Monoclinic Sr4Se2BrCl3 from first principles

This crystal was modelled from Sr2TeBr2 (P-3m1; itself a constructed crystal) by replacing 75% of the Br by Cl in an ordered pattern, then replacing Te by Se.

The geometry is from r2SCAN (our DFT code, 500 eV cutoff) under symmetry constraints. Single-point runs followed with the hybrid HSE06 (our DFT code). Values from PBEsol (our DFT code) follow a separate relaxation.

Computing times, on virtual CPUs of a shared AMD EPYC server
Method | k-points | One run
r2SCAN (our DFT code) | 6×4×6 | 3.3 min on 1 CPU
PBEsol (our DFT code) | 6×4×6 | 1.9 min on 1 CPU
GLLB-SC (GPAW) | 6×4×6 | not given
HSE06 (our DFT code) | 3×2×3 | 93 s on 1 CPU
DD-r2SCANH (our DFT code) | 3×2×3 | 2 min on 2 CPUs
One run is the wall time to compute the 10-atom cell from scratch, at fixed geometry with those k-points, plus any analysis of its bands, orbitals and charges, which differs between methods. One run of DD-r2SCANH (our DFT code) leaves out the run for its permittivity.

The formation energy's elemental references include the Br2 molecule.

data_Sr4Se2BrCl3
_symmetry_space_group_name_H-M 'Cm'
_symmetry_Int_Tables_number 8
_cell_length_a 19.448
_cell_length_b 4.521
_cell_length_c 7.833
_cell_angle_alpha 90
_cell_angle_beta 113.69
_cell_angle_gamma 90
loop_
_atom_site_label
_atom_site_fract_x
_atom_site_fract_y
_atom_site_fract_z
Cl1 0.3257 0 0.6541
Cl2 0.827 0 0.1658
Cl3 0.674 0 0.3384
Br1 0.1851 0 0.8533
Sr1 0.0998 0 0.4286
Sr2 0.5968 0 0.9343
Sr3 0.8991 0 0.5656
Sr4 0.3946 0 0.0618
Se1 0.9976 0 0.9988
Se2 0.5003 0 0.4993

Property | r2SCAN | HSE06 | PBEsol
Band gap (eV) | 3.94 | 4.46 | 3.36
Formation energy (eV/atom) | −2.584 | n/a | −2.301
Volume per atom (Å³) | 31.53 | n/a | 30.25
Mean static permittivity | 7.4 | n/a | 8.1
Bulk modulus (GPa) | n/a | n/a | 19

In r2SCAN the gap is nearly direct; the valence edge is mainly Se p; the conduction edge is mainly Sr d. GLLB-SC in the program GPAW disagrees on the band gap, giving 6.37 eV. The hybrid DD-r2SCANH in our DFT code disagrees on the band gap, giving 5.71 eV.

At 0 K, r2SCAN finds no imaginary vibration at the zone centre.